Relaxed structures from a DFT study of an adatom of Bi on free-standing monolayer 2H-MoSe2

They can include metastable forms and reference structures, such as a clean host or a free molecule. Learned potentials proposed many of the starting structures, and made any amorphous part.

A slab (BiMo36Se72, charge -1, net moment 4 μB), relaxed in HSE06:
109
Lattice="19.6876 0 0 -9.8438 17.05 0 0 0 19" pbc="T T F"
Se -0.001 1.894 6.192
Se 3.282 1.893 6.186
Se 6.563 1.894 6.185
Se 9.843 1.894 6.185
Se 13.126 1.893 6.187
Se 16.409 1.894 6.192
Se -1.641 4.733 6.19
Se 1.64 4.737 6.187
Se 4.921 4.736 6.185
Se 8.203 4.735 6.184
Se 11.485 4.736 6.185
Se 14.765 4.736 6.187
Se -3.281 7.577 6.187
Se -0.001 7.577 6.187
Se 3.281 7.577 6.185
Se 6.563 7.578 6.184
Se 9.843 7.578 6.184
Se 13.125 7.577 6.185
Se -4.922 10.42 6.186
Se -1.64 10.419 6.186
Se 1.641 10.42 6.186
Se 4.921 10.42 6.185
Se 8.203 10.418 6.185
Se 11.485 10.42 6.185
Se -6.563 13.261 6.187
Se -3.281 13.262 6.186
Se 0 13.261 6.186
Se 3.283 13.261 6.187
Se 6.563 13.262 6.187
Se 9.844 13.261 6.187
Se -8.204 16.104 6.19
Se -4.924 16.103 6.187
Se -1.64 16.101 6.186
Se 1.643 16.103 6.187
Se 4.924 16.104 6.19
Se 8.204 16.103 6.192
Mo 0.001 0 7.841
Mo 3.281 0 7.835
Mo 6.563 0 7.833
Mo 9.844 -0.001 7.833
Mo 13.126 0 7.836
Mo 16.407 0 7.841
Mo -1.64 2.842 7.841
Mo 1.644 2.843 7.834
Mo 4.923 2.842 7.833
Mo 8.203 2.841 7.832
Mo 11.484 2.841 7.833
Mo 14.763 2.843 7.834
Mo -3.281 5.683 7.836
Mo 0 5.683 7.835
Mo 3.282 5.684 7.833
Mo 6.563 5.683 7.831
Mo 9.844 5.683 7.832
Mo 13.124 5.684 7.833
Mo -4.922 8.525 7.833
Mo -1.641 8.525 7.834
Mo 1.641 8.525 7.833
Mo 4.922 8.525 7.832
Mo 8.203 8.524 7.831
Mo 11.484 8.525 7.832
Mo -6.563 11.366 7.833
Mo -3.281 11.367 7.833
Mo 0 11.367 7.833
Mo 3.281 11.367 7.833
Mo 6.562 11.366 7.833
Mo 9.844 11.365 7.833
Mo -8.203 14.208 7.835
Mo -4.922 14.208 7.834
Mo -1.64 14.208 7.833
Mo 1.641 14.208 7.834
Mo 4.923 14.208 7.836
Mo 8.203 14.205 7.834
Se 0.003 1.896 9.485
Se 3.284 1.895 9.482
Se 6.564 1.895 9.48
Se 9.842 1.895 9.48
Se 13.123 1.894 9.482
Se 16.404 1.897 9.485
Se -1.641 4.738 9.486
Se 1.643 4.739 9.482
Se 4.922 4.737 9.479
Se 8.203 4.735 9.479
Se 11.484 4.737 9.48
Se 14.763 4.738 9.482
Se -3.281 7.579 9.481
Se 0 7.579 9.481
Se 3.282 7.577 9.48
Se 6.563 7.578 9.479
Se 9.843 7.577 9.479
Se 13.124 7.578 9.48
Se -4.923 10.419 9.481
Se -1.64 10.419 9.481
Se 1.641 10.42 9.481
Se 4.921 10.419 9.48
Se 8.203 10.417 9.48
Se 11.485 10.419 9.48
Se -6.562 13.259 9.481
Se -3.28 13.261 9.481
Se 0 13.261 9.481
Se 3.282 13.26 9.481
Se 6.563 13.258 9.482
Se 9.844 13.258 9.482
Se -8.2 16.102 9.485
Se -4.922 16.103 9.481
Se -1.64 16.102 9.481
Se 1.641 16.103 9.482
Se 4.92 16.101 9.485
Se 8.204 16.098 9.485
Bi 18.053 0.955 12.816

A slab (BiMo36Se72, charge +1, net moment 2 μB), relaxed in rev-vdW-DF2:
109
Lattice="19.8217 0 0 -9.9108 17.1661 0 0 0 19" pbc="T T F"
Se -0.008 1.917 6.519
Se 3.312 1.917 6.519
Se 6.612 1.91 6.526
Se 9.912 1.909 6.521
Se 13.212 1.909 6.52
Se 16.513 1.91 6.525
Se -1.656 4.772 6.522
Se 1.652 4.766 6.528
Se 4.959 4.771 6.523
Se 8.261 4.769 6.521
Se 11.562 4.768 6.52
Se 14.864 4.769 6.52
Se -3.305 7.629 6.522
Se -0.001 7.629 6.523
Se 3.304 7.629 6.524
Se 6.608 7.629 6.523
Se 9.911 7.627 6.521
Se 13.214 7.627 6.521
Se -4.955 10.486 6.524
Se -1.653 10.491 6.524
Se 1.652 10.491 6.524
Se 4.956 10.49 6.524
Se 8.258 10.485 6.524
Se 11.563 10.485 6.527
Se -6.603 13.339 6.521
Se 9.906 13.339 6.52
Se -3.306 13.353 6.53
Se -0.001 13.352 6.524
Se 3.304 13.352 6.524
Se 6.609 13.352 6.529
Se -4.943 16.214 6.52
Se -1.647 16.214 6.524
Se 1.652 16.213 6.522
Se 4.951 16.214 6.523
Se 8.246 16.214 6.52
Se -8.259 16.212 6.558
Mo 3.345 0.024 8.197
Mo 6.615 0.001 8.201
Mo 9.913 0.003 8.196
Mo 13.212 0.003 8.196
Mo 16.51 0.001 8.2
Mo 19.78 0.024 8.196
Mo -1.657 2.868 8.199
Mo 1.652 2.853 8.2
Mo 4.96 2.868 8.2
Mo 8.264 2.864 8.197
Mo 11.563 2.862 8.194
Mo 14.861 2.864 8.196
Mo -0.003 5.721 8.197
Mo 3.307 5.721 8.198
Mo 6.611 5.723 8.196
Mo 9.912 5.721 8.195
Mo 13.213 5.721 8.195
Mo 16.514 5.723 8.196
Mo -1.653 8.582 8.197
Mo 1.652 8.582 8.197
Mo 4.957 8.582 8.197
Mo 8.26 8.579 8.197
Mo 11.563 8.577 8.197
Mo 14.865 8.579 8.197
Mo -6.604 11.437 8.201
Mo -3.306 11.442 8.199
Mo -0.001 11.445 8.197
Mo 3.305 11.445 8.197
Mo 6.609 11.442 8.199
Mo 9.907 11.436 8.201
Mo -4.963 14.309 8.202
Mo -1.651 14.308 8.199
Mo 1.652 14.306 8.197
Mo 4.954 14.308 8.198
Mo 8.266 14.309 8.201
Mo 11.562 14.257 8.197
Se -8.26 16.213 9.776
Se -0.012 1.923 9.876
Se 3.315 1.923 9.877
Se 6.617 1.913 9.871
Se 9.915 1.91 9.87
Se 13.211 1.91 9.869
Se 16.508 1.913 9.87
Se -1.658 4.776 9.871
Se 1.652 4.769 9.869
Se 4.961 4.776 9.872
Se 8.263 4.77 9.87
Se 11.563 4.768 9.868
Se 14.863 4.77 9.869
Se -3.305 7.628 9.87
Se -0.001 7.63 9.87
Se 3.304 7.63 9.87
Se 6.608 7.629 9.87
Se 9.911 7.625 9.87
Se 13.214 7.625 9.87
Se -4.952 10.481 9.873
Se -1.651 10.489 9.871
Se 1.652 10.49 9.869
Se 4.955 10.489 9.871
Se 8.255 10.481 9.873
Se 11.562 10.479 9.872
Se -6.6 13.334 9.878
Se 9.903 13.334 9.877
Se -3.303 13.351 9.87
Se 0.001 13.351 9.871
Se 3.303 13.351 9.87
Se 6.606 13.351 9.87
Se -4.937 16.215 9.877
Se -1.642 16.214 9.873
Se 1.652 16.214 9.87
Se 4.946 16.214 9.872
Se 8.24 16.215 9.877
Bi -8.265 16.206 12.481

A slab (BiMo81Se162, charge +1, net moment 2 μB), relaxed in r2SCAN+rVV10:
244
Lattice="29.733 0 0 -14.8665 25.7495 0 0 0 19" pbc="T T F"
Se 9.915 1.91 6.548
Se 13.217 1.909 6.545
Se 16.518 1.909 6.544
Se 19.82 1.909 6.545
Se 23.121 1.91 6.548
Se 8.264 4.771 6.548
Se 11.566 4.77 6.545
Se 14.868 4.77 6.544
Se 18.169 4.77 6.544
Se 21.471 4.77 6.546
Se 24.772 4.771 6.548
Se -3.306 7.631 6.548
Se -0.001 7.628 6.549
Se 3.305 7.627 6.549
Se 6.61 7.631 6.548
Se 9.914 7.631 6.545
Se 13.216 7.63 6.544
Se 16.518 7.629 6.543
Se 19.82 7.63 6.544
Se 23.123 7.63 6.545
Se -4.957 10.49 6.545
Se -1.653 10.489 6.546
Se 1.652 10.488 6.547
Se 4.956 10.489 6.546
Se 8.261 10.49 6.545
Se 11.564 10.49 6.544
Se 14.867 10.489 6.544
Se 18.17 10.489 6.544
Se 21.472 10.49 6.544
Se 13.215 13.349 6.545
Se 16.518 13.348 6.545
Se 19.821 13.349 6.545
Se -6.608 13.35 6.545
Se -3.305 13.351 6.545
Se 0 13.351 6.545
Se 3.304 13.351 6.545
Se 6.608 13.351 6.545
Se 9.912 13.35 6.545
Se -8.26 16.209 6.548
Se -4.957 16.212 6.546
Se -1.653 16.213 6.545
Se 1.652 16.213 6.545
Se 4.956 16.213 6.545
Se 8.261 16.212 6.546
Se 11.563 16.21 6.548
Se 14.867 16.207 6.549
Se 18.17 16.207 6.549
Se -6.61 19.074 6.55
Se -3.306 19.075 6.547
Se -0.001 19.074 6.545
Se 3.304 19.074 6.545
Se 6.609 19.075 6.547
Se 9.913 19.074 6.549
Se -4.957 21.937 6.55
Se -1.653 21.936 6.546
Se 1.652 21.936 6.545
Se 4.956 21.936 6.546
Se 8.26 21.937 6.549
Se -3.301 24.798 6.548
Se 0.001 24.797 6.545
Se 3.303 24.797 6.545
Se 6.605 24.798 6.547
Se -0.009 1.917 6.551
Se 3.313 1.917 6.552
Se 6.614 1.911 6.557
Se 26.423 1.911 6.556
Se -1.658 4.772 6.552
Se 1.652 4.766 6.557
Se 4.961 4.772 6.552
Se -9.911 19.067 6.553
Se 13.215 19.067 6.553
Se 16.518 19.067 6.558
Se -11.559 21.922 6.553
Se -8.262 21.936 6.558
Se 11.565 21.936 6.557
Se 14.862 21.921 6.552
Se -13.215 24.796 6.59
Se -9.898 24.798 6.552
Se -6.602 24.799 6.553
Se 9.905 24.799 6.552
Se 13.201 24.798 6.552
Mo 3.346 0.025 8.213
Mo 6.617 0.001 8.215
Mo 9.916 0.004 8.207
Mo 13.217 0.002 8.203
Mo 16.518 0.002 8.202
Mo 19.819 0.002 8.203
Mo 23.12 0.004 8.207
Mo 26.419 0.001 8.214
Mo 29.691 0.025 8.213
Mo -1.658 2.869 8.214
Mo 1.652 2.855 8.214
Mo 4.961 2.869 8.215
Mo 8.267 2.865 8.209
Mo 11.567 2.864 8.204
Mo 14.868 2.863 8.202
Mo 18.169 2.863 8.202
Mo 21.469 2.864 8.204
Mo 24.77 2.865 8.208
Mo -0.004 5.722 8.209
Mo 3.307 5.722 8.209
Mo 6.613 5.725 8.207
Mo 9.915 5.724 8.204
Mo 13.217 5.724 8.202
Mo 16.518 5.723 8.201
Mo 19.819 5.724 8.202
Mo 23.121 5.725 8.204
Mo 26.423 5.725 8.207
Mo -4.959 8.584 8.203
Mo -1.653 8.583 8.205
Mo 1.652 8.581 8.206
Mo 4.957 8.582 8.205
Mo 8.262 8.584 8.203
Mo 11.565 8.583 8.202
Mo 14.867 8.583 8.201
Mo 18.169 8.583 8.201
Mo 21.471 8.583 8.202
Mo -6.609 11.443 8.202
Mo -3.305 11.443 8.203
Mo -0.001 11.443 8.203
Mo 3.304 11.443 8.203
Mo 6.609 11.443 8.203
Mo 9.913 11.443 8.202
Mo 13.216 11.442 8.202
Mo 16.518 11.441 8.202
Mo 19.821 11.442 8.202
Mo -8.26 14.302 8.203
Mo -4.957 14.304 8.203
Mo -1.653 14.305 8.202
Mo 1.652 14.305 8.202
Mo 4.956 14.305 8.202
Mo 8.26 14.304 8.203
Mo 11.564 14.302 8.203
Mo 14.867 14.3 8.204
Mo 18.17 14.3 8.204
Mo -6.609 17.165 8.205
Mo -3.305 17.166 8.203
Mo -0.001 17.167 8.202
Mo 3.304 17.167 8.202
Mo 6.609 17.166 8.203
Mo 9.912 17.165 8.205
Mo 13.215 17.16 8.208
Mo 16.518 17.158 8.21
Mo 19.821 17.16 8.208
Mo -11.559 20.018 8.216
Mo -8.262 20.024 8.211
Mo -4.957 20.028 8.206
Mo -1.653 20.029 8.203
Mo 1.652 20.028 8.202
Mo 4.956 20.029 8.203
Mo 8.261 20.028 8.206
Mo 11.565 20.024 8.21
Mo 14.862 20.018 8.216
Mo 16.518 22.84 8.214
Mo -9.917 22.892 8.216
Mo -6.606 22.892 8.211
Mo -3.303 22.89 8.205
Mo 0 22.89 8.203
Mo 3.303 22.89 8.203
Mo 6.607 22.89 8.205
Mo 9.91 22.892 8.21
Mo 13.22 22.892 8.215
Se -13.215 24.796 9.775
Se -0.013 1.925 9.875
Se 3.316 1.925 9.875
Se 6.621 1.915 9.869
Se 9.92 1.912 9.865
Se 13.219 1.91 9.861
Se 16.518 1.909 9.86
Se 19.817 1.91 9.861
Se 23.116 1.912 9.864
Se 26.416 1.915 9.868
Se -1.66 4.78 9.868
Se 1.652 4.772 9.866
Se 4.964 4.78 9.868
Se 8.267 4.774 9.865
Se 11.568 4.772 9.861
Se 14.868 4.77 9.86
Se 18.168 4.77 9.86
Se 21.468 4.771 9.861
Se 24.769 4.774 9.864
Se -3.308 7.634 9.862
Se -0.002 7.632 9.864
Se 3.305 7.632 9.864
Se 6.612 7.634 9.863
Se 9.915 7.632 9.861
Se 13.217 7.63 9.86
Se 16.518 7.629 9.859
Se 19.82 7.63 9.86
Se 23.121 7.632 9.861
Se -4.958 10.492 9.86
Se -1.653 10.492 9.861
Se 1.652 10.491 9.861
Se 4.957 10.492 9.861
Se 8.261 10.492 9.86
Se 11.564 10.49 9.86
Se 14.867 10.488 9.86
Se 18.169 10.488 9.86
Se 21.472 10.49 9.86
Se -6.608 13.349 9.86
Se 9.911 13.349 9.86
Se 13.214 13.346 9.861
Se 16.518 13.345 9.861
Se 19.822 13.346 9.861
Se -3.304 13.351 9.86
Se 0 13.352 9.859
Se 3.304 13.352 9.859
Se 6.608 13.351 9.86
Se -8.257 16.206 9.863
Se -4.955 16.211 9.861
Se -1.652 16.212 9.859
Se 1.652 16.213 9.859
Se 4.956 16.212 9.859
Se 8.259 16.211 9.861
Se 11.561 16.206 9.863
Se 14.865 16.202 9.865
Se 18.171 16.202 9.865
Se -9.905 19.06 9.869
Se -6.605 19.071 9.864
Se -3.303 19.073 9.861
Se 0 19.074 9.859
Se 3.303 19.074 9.859
Se 6.607 19.073 9.861
Se 9.909 19.071 9.864
Se 13.209 19.06 9.869
Se 16.518 19.058 9.87
Se -11.554 21.916 9.877
Se -8.256 21.933 9.867
Se -4.952 21.935 9.864
Se -1.65 21.935 9.861
Se 1.652 21.935 9.86
Se 4.954 21.935 9.861
Se 8.256 21.935 9.864
Se 11.559 21.933 9.866
Se 14.857 21.916 9.876
Se -9.89 24.798 9.876
Se -6.593 24.798 9.869
Se -3.297 24.798 9.863
Se 0.002 24.797 9.86
Se 3.302 24.797 9.86
Se 6.601 24.797 9.863
Se 9.897 24.798 9.868
Se 13.193 24.798 9.875
Bi -13.214 24.793 12.457

A slab (BiMo36Se72, net moment 3 μB), relaxed in r2SCAN+rVV10:
109
Lattice="19.822 0 0 -9.911 17.1663 0 0 0 19" pbc="T T F"
Se 3.306 1.906 6.345
Se 6.608 1.906 6.346
Se 9.911 1.906 6.346
Se 13.213 1.906 6.345
Se 1.652 4.77 6.345
Se 4.956 4.768 6.345
Se 8.259 4.768 6.345
Se 11.563 4.768 6.345
Se 14.867 4.77 6.345
Se -3.303 7.629 6.349
Se 0 7.629 6.349
Se 3.303 7.63 6.346
Se 6.607 7.63 6.345
Se 9.912 7.63 6.345
Se 13.216 7.63 6.346
Se -4.955 10.491 6.348
Se -1.652 10.49 6.349
Se 1.651 10.491 6.348
Se 4.955 10.49 6.346
Se 8.259 10.49 6.345
Se 11.564 10.491 6.346
Se -6.607 13.353 6.349
Se -3.304 13.352 6.349
Se 0 13.351 6.349
Se 3.304 13.352 6.349
Se 6.606 13.351 6.345
Se 9.913 13.351 6.345
Se -4.956 16.212 6.349
Se -1.652 16.212 6.348
Se 1.653 16.212 6.349
Se -0.001 1.906 6.35
Se 16.52 1.906 6.35
Se -1.651 4.766 6.351
Se -8.261 16.214 6.351
Se 4.958 16.214 6.351
Se 8.259 16.214 6.35
Mo -0.001 0 8.011
Mo 3.303 0.001 8.006
Mo 6.608 0 8.005
Mo 9.911 0 8.005
Mo 13.215 0.001 8.006
Mo 16.52 0 8.011
Mo -1.652 2.86 8.01
Mo 1.656 2.863 7.999
Mo 4.957 2.861 8.003
Mo 8.259 2.861 8.003
Mo 11.562 2.861 8.002
Mo 14.862 2.863 7.999
Mo -3.304 5.721 8.006
Mo 0.001 5.721 8.006
Mo 3.305 5.723 8.003
Mo 6.608 5.722 8.002
Mo 9.911 5.722 8.002
Mo 13.214 5.723 8.002
Mo -4.955 8.583 8.005
Mo -1.651 8.583 8.006
Mo 1.652 8.583 8.005
Mo 4.956 8.583 8.003
Mo 8.259 8.583 8.002
Mo 11.563 8.583 8.003
Mo -6.607 11.444 8.005
Mo -3.303 11.444 8.006
Mo 0 11.444 8.006
Mo 3.304 11.444 8.005
Mo 6.607 11.443 8.003
Mo 9.912 11.443 8.003
Mo -8.26 14.305 8.006
Mo -4.956 14.305 8.006
Mo -1.652 14.305 8.006
Mo 1.652 14.305 8.006
Mo 4.957 14.305 8.006
Mo 8.259 14.3 7.999
Se 0.005 1.91 9.664
Se 3.306 1.91 9.661
Se 6.608 1.908 9.661
Se 9.911 1.908 9.661
Se 13.213 1.91 9.661
Se 16.513 1.91 9.664
Se -1.652 4.769 9.666
Se 1.655 4.769 9.661
Se 4.957 4.769 9.659
Se 8.259 4.769 9.659
Se 11.562 4.769 9.659
Se 14.864 4.769 9.661
Se -3.304 7.629 9.663
Se 0.001 7.629 9.663
Se 3.305 7.629 9.661
Se 6.608 7.629 9.659
Se 9.911 7.629 9.659
Se 13.214 7.629 9.661
Se -4.956 10.49 9.662
Se -1.652 10.49 9.664
Se 1.653 10.49 9.662
Se 4.956 10.49 9.661
Se 8.259 10.489 9.659
Se 11.562 10.49 9.661
Se 6.609 13.349 9.661
Se 9.91 13.349 9.661
Se -6.608 13.351 9.663
Se -3.304 13.352 9.664
Se 0.001 13.352 9.664
Se 3.305 13.351 9.663
Se -8.258 16.212 9.667
Se -4.955 16.213 9.663
Se -1.651 16.213 9.663
Se 1.652 16.213 9.663
Se 4.955 16.212 9.666
Se 8.259 16.207 9.664
Bi 18.172 0.959 12.655

A slab (BiMo36Se72, net moment 3 μB), relaxed in rev-vdW-DF2:
109
Lattice="19.8217 0 0 -9.9108 17.1661 0 0 0 19" pbc="T T F"
Se -0.002 1.907 6.43
Se 3.304 1.906 6.421
Se 6.607 1.907 6.419
Se 9.912 1.906 6.419
Se 13.215 1.906 6.423
Se 16.521 1.907 6.431
Se -1.652 4.764 6.43
Se 1.651 4.769 6.422
Se 4.955 4.768 6.419
Se 8.26 4.768 6.418
Se 11.564 4.768 6.42
Se 14.867 4.77 6.423
Se -3.303 7.626 6.425
Se -0.001 7.626 6.424
Se 3.302 7.63 6.419
Se 6.607 7.63 6.417
Se 9.911 7.629 6.418
Se 13.215 7.63 6.42
Se -4.955 10.49 6.421
Se -1.652 10.489 6.422
Se 1.652 10.491 6.421
Se 4.954 10.491 6.419
Se 8.259 10.491 6.419
Se 11.563 10.49 6.419
Se -6.609 13.353 6.423
Se -3.304 13.352 6.421
Se 0.001 13.352 6.421
Se 3.306 13.354 6.423
Se 6.606 13.352 6.422
Se 9.913 13.351 6.422
Se -8.263 16.214 6.429
Se -4.959 16.213 6.423
Se -1.652 16.213 6.42
Se 1.656 16.213 6.424
Se 4.961 16.215 6.429
Se 8.26 16.215 6.429
Mo -0.001 0.001 8.106
Mo 3.302 0.002 8.099
Mo 6.607 0.001 8.093
Mo 9.911 0 8.093
Mo 13.217 0.002 8.099
Mo 16.521 0.001 8.107
Mo -1.65 2.86 8.107
Mo 1.657 2.864 8.093
Mo 4.957 2.861 8.092
Mo 8.259 2.86 8.091
Mo 11.561 2.86 8.094
Mo 14.861 2.865 8.094
Mo 0.001 5.721 8.099
Mo 3.304 5.723 8.093
Mo 6.608 5.722 8.09
Mo 9.911 5.722 8.09
Mo 13.214 5.724 8.094
Mo 16.516 5.72 8.1
Mo -4.956 8.583 8.095
Mo -1.652 8.582 8.096
Mo 1.652 8.583 8.094
Mo 4.955 8.583 8.091
Mo 8.259 8.583 8.09
Mo 11.562 8.583 8.092
Mo -6.608 11.443 8.094
Mo -3.304 11.444 8.094
Mo 0 11.445 8.093
Mo 3.304 11.444 8.093
Mo 6.606 11.443 8.092
Mo 9.912 11.442 8.093
Mo -8.26 14.304 8.099
Mo -4.956 14.305 8.095
Mo -1.651 14.305 8.093
Mo 1.652 14.305 8.095
Mo 4.958 14.306 8.099
Mo 8.26 14.299 8.093
Se 0.003 1.908 9.779
Se 3.308 1.91 9.77
Se 6.608 1.908 9.765
Se 9.909 1.908 9.766
Se 13.211 1.91 9.771
Se 16.517 1.909 9.779
Se -1.651 4.771 9.777
Se 1.656 4.771 9.77
Se 4.958 4.77 9.764
Se 8.259 4.769 9.763
Se 11.56 4.769 9.765
Se 14.861 4.771 9.771
Se -3.305 7.631 9.769
Se 0.001 7.631 9.769
Se 3.305 7.63 9.765
Se 6.608 7.629 9.762
Se 9.91 7.629 9.763
Se 13.212 7.631 9.767
Se -4.956 10.491 9.766
Se -1.651 10.492 9.766
Se 1.652 10.491 9.766
Se 4.955 10.489 9.765
Se 8.259 10.488 9.764
Se 11.562 10.488 9.766
Se -6.606 13.349 9.768
Se 6.608 13.346 9.769
Se 9.911 13.346 9.77
Se -3.303 13.352 9.766
Se 0 13.352 9.766
Se 3.303 13.35 9.768
Se -8.257 16.211 9.776
Se -4.954 16.213 9.768
Se -1.652 16.213 9.765
Se 1.651 16.213 9.768
Se 4.955 16.211 9.777
Se 8.26 16.21 9.779
Bi 18.17 0.955 12.583

A slab (BiMo81Se162, net moment 3 μB), relaxed in r2SCAN+rVV10:
244
Lattice="29.733 0 0 -14.8665 25.7495 0 0 0 19" pbc="T T F"
Se -0.001 1.907 6.349
Se 3.305 1.907 6.343
Se 6.608 1.907 6.343
Se 9.911 1.907 6.345
Se 13.215 1.907 6.345
Se 16.518 1.907 6.345
Se 19.822 1.907 6.344
Se 23.125 1.907 6.344
Se -1.652 4.766 6.35
Se 1.651 4.771 6.343
Se 4.956 4.769 6.343
Se 8.259 4.768 6.344
Se 11.563 4.768 6.345
Se 14.867 4.768 6.345
Se 18.17 4.768 6.345
Se 21.474 4.768 6.344
Se 24.778 4.771 6.344
Se -3.303 7.628 6.347
Se -0.001 7.629 6.347
Se 3.303 7.63 6.344
Se 6.607 7.63 6.344
Se 9.911 7.63 6.345
Se 13.215 7.63 6.345
Se 16.518 7.63 6.345
Se 19.822 7.629 6.344
Se 23.126 7.63 6.344
Se -4.955 10.491 6.345
Se -1.652 10.49 6.346
Se 1.651 10.491 6.345
Se 4.956 10.491 6.345
Se 8.259 10.491 6.345
Se 11.563 10.491 6.345
Se 14.867 10.491 6.345
Se 18.17 10.491 6.345
Se 21.474 10.491 6.345
Se -6.607 13.352 6.345
Se -3.304 13.352 6.345
Se 0 13.352 6.345
Se 3.304 13.352 6.345
Se 6.607 13.352 6.345
Se 9.911 13.352 6.345
Se 13.215 13.352 6.345
Se 16.518 13.352 6.345
Se 19.822 13.352 6.345
Se -8.259 16.213 6.345
Se -4.955 16.213 6.345
Se -1.652 16.213 6.345
Se 1.652 16.213 6.345
Se 4.955 16.213 6.345
Se 8.259 16.213 6.345
Se 11.563 16.213 6.345
Se 14.867 16.213 6.345
Se 18.17 16.213 6.345
Se -9.911 19.074 6.345
Se -6.607 19.074 6.345
Se -3.304 19.074 6.345
Se 0 19.074 6.345
Se 3.304 19.074 6.345
Se 6.607 19.074 6.345
Se 9.91 19.074 6.344
Se 13.215 19.073 6.342
Se 16.519 19.073 6.344
Se -11.563 21.935 6.346
Se -8.259 21.935 6.345
Se -4.956 21.935 6.345
Se -1.652 21.935 6.345
Se 1.652 21.935 6.345
Se 4.956 21.935 6.345
Se 8.26 21.936 6.346
Se 11.562 21.934 6.343
Se 14.869 21.934 6.343
Se -13.217 24.797 6.349
Se -9.913 24.796 6.346
Se -6.607 24.796 6.345
Se -3.304 24.796 6.345
Se 0 24.796 6.345
Se 3.304 24.796 6.345
Se 6.609 24.796 6.347
Se 13.215 24.798 6.348
Se 26.431 1.907 6.35
Se 9.915 24.798 6.35
Mo -0.001 0 8.009
Mo 3.303 0.002 8.004
Mo 6.607 0 8.002
Mo 9.911 0 8.001
Mo 13.215 0 8.001
Mo 16.518 0 8.001
Mo 19.822 0 8.002
Mo 23.127 0.002 8.005
Mo 26.432 0.001 8.01
Mo -1.651 2.861 8.01
Mo 1.657 2.864 7.998
Mo 4.957 2.861 8
Mo 8.259 2.861 8.001
Mo 11.563 2.861 8.001
Mo 14.867 2.861 8.001
Mo 18.17 2.861 8.001
Mo 21.473 2.861 8.001
Mo 24.773 2.864 7.998
Mo -3.304 5.721 8.005
Mo 0 5.722 8.005
Mo 3.304 5.723 8
Mo 6.608 5.722 8
Mo 9.911 5.722 8.001
Mo 13.215 5.722 8.001
Mo 16.518 5.722 8.001
Mo 19.822 5.722 8.001
Mo 23.125 5.723 8.001
Mo -4.956 8.583 8.003
Mo -1.652 8.583 8.004
Mo 1.652 8.583 8.002
Mo 4.955 8.583 8.001
Mo 8.259 8.583 8.001
Mo 11.563 8.583 8.001
Mo 14.867 8.583 8.001
Mo 18.17 8.583 8.001
Mo 21.474 8.583 8.001
Mo -6.607 11.444 8.001
Mo -3.304 11.444 8.002
Mo 0 11.444 8.002
Mo 3.304 11.444 8.001
Mo 6.607 11.444 8.001
Mo 9.911 11.444 8.001
Mo 13.215 11.444 8.001
Mo 16.518 11.444 8.001
Mo 19.822 11.444 8.001
Mo -8.259 14.305 8.001
Mo -4.955 14.305 8.001
Mo -1.652 14.305 8.001
Mo 1.652 14.305 8.001
Mo 4.956 14.305 8.001
Mo 8.259 14.305 8.001
Mo 11.563 14.305 8.001
Mo 14.867 14.305 8.001
Mo 18.17 14.305 8.001
Mo -9.911 17.166 8.001
Mo -6.607 17.166 8.001
Mo -3.304 17.166 8.001
Mo 0 17.166 8.001
Mo 3.304 17.166 8.001
Mo 6.607 17.166 8.001
Mo 9.911 17.166 8.001
Mo 13.214 17.166 8
Mo 16.518 17.166 8.001
Mo -11.563 20.027 8.002
Mo -8.259 20.027 8.001
Mo -4.955 20.027 8.001
Mo -1.652 20.027 8.001
Mo 1.652 20.027 8.001
Mo 4.955 20.027 8.001
Mo 8.259 20.028 8.002
Mo 11.563 20.026 8
Mo 14.867 20.026 8
Mo -13.215 22.888 8.004
Mo -9.911 22.888 8.003
Mo -6.607 22.888 8.002
Mo -3.304 22.888 8.001
Mo 0 22.888 8.001
Mo 3.304 22.888 8.001
Mo 6.608 22.889 8.003
Mo 9.912 22.888 8.004
Mo 13.215 22.884 7.997
Se 0.006 1.91 9.663
Se 3.306 1.91 9.659
Se 6.608 1.908 9.658
Se 9.911 1.907 9.658
Se 13.215 1.907 9.658
Se 16.518 1.907 9.658
Se 19.822 1.908 9.658
Se 23.124 1.91 9.66
Se 26.425 1.911 9.663
Se -1.652 4.77 9.666
Se 1.655 4.769 9.659
Se 4.957 4.769 9.657
Se 8.259 4.769 9.658
Se 11.563 4.768 9.658
Se 14.867 4.768 9.658
Se 18.17 4.768 9.658
Se 21.473 4.769 9.658
Se 24.774 4.769 9.66
Se -3.305 7.63 9.661
Se 0.001 7.63 9.661
Se 3.304 7.63 9.658
Se 6.607 7.629 9.658
Se 9.911 7.63 9.658
Se 13.215 7.63 9.658
Se 16.518 7.63 9.658
Se 19.822 7.629 9.658
Se 23.124 7.63 9.659
Se -4.956 10.491 9.659
Se -1.652 10.491 9.66
Se 1.652 10.491 9.659
Se 4.956 10.491 9.658
Se 8.259 10.491 9.658
Se 11.563 10.491 9.658
Se 14.867 10.491 9.658
Se 18.17 10.491 9.658
Se 21.474 10.491 9.658
Se -6.607 13.352 9.658
Se -3.304 13.352 9.658
Se 0 13.352 9.658
Se 3.304 13.352 9.658
Se 6.607 13.352 9.658
Se 9.911 13.352 9.658
Se 13.215 13.352 9.658
Se 16.518 13.352 9.658
Se 19.822 13.352 9.658
Se -8.259 16.213 9.658
Se -4.955 16.213 9.658
Se -1.652 16.213 9.658
Se 1.652 16.213 9.658
Se 4.955 16.213 9.658
Se 8.259 16.213 9.658
Se 11.563 16.213 9.658
Se 14.867 16.213 9.658
Se 18.17 16.213 9.658
Se -9.911 19.074 9.658
Se -6.607 19.074 9.658
Se -3.304 19.074 9.658
Se 0 19.074 9.658
Se 3.304 19.074 9.658
Se 6.607 19.074 9.658
Se 9.911 19.073 9.658
Se 13.214 19.072 9.657
Se 16.518 19.073 9.658
Se -11.563 21.934 9.66
Se -8.259 21.935 9.659
Se -4.956 21.935 9.658
Se -1.652 21.935 9.658
Se 1.652 21.935 9.658
Se 4.956 21.935 9.659
Se 8.26 21.934 9.66
Se 11.564 21.932 9.659
Se 14.866 21.932 9.659
Se -13.213 24.795 9.664
Se -9.911 24.796 9.66
Se -6.607 24.796 9.659
Se -3.304 24.796 9.658
Se 0 24.796 9.658
Se 3.304 24.796 9.658
Se 6.608 24.797 9.66
Se 9.911 24.795 9.664
Se 13.215 24.79 9.663
Bi 28.087 0.958 12.658
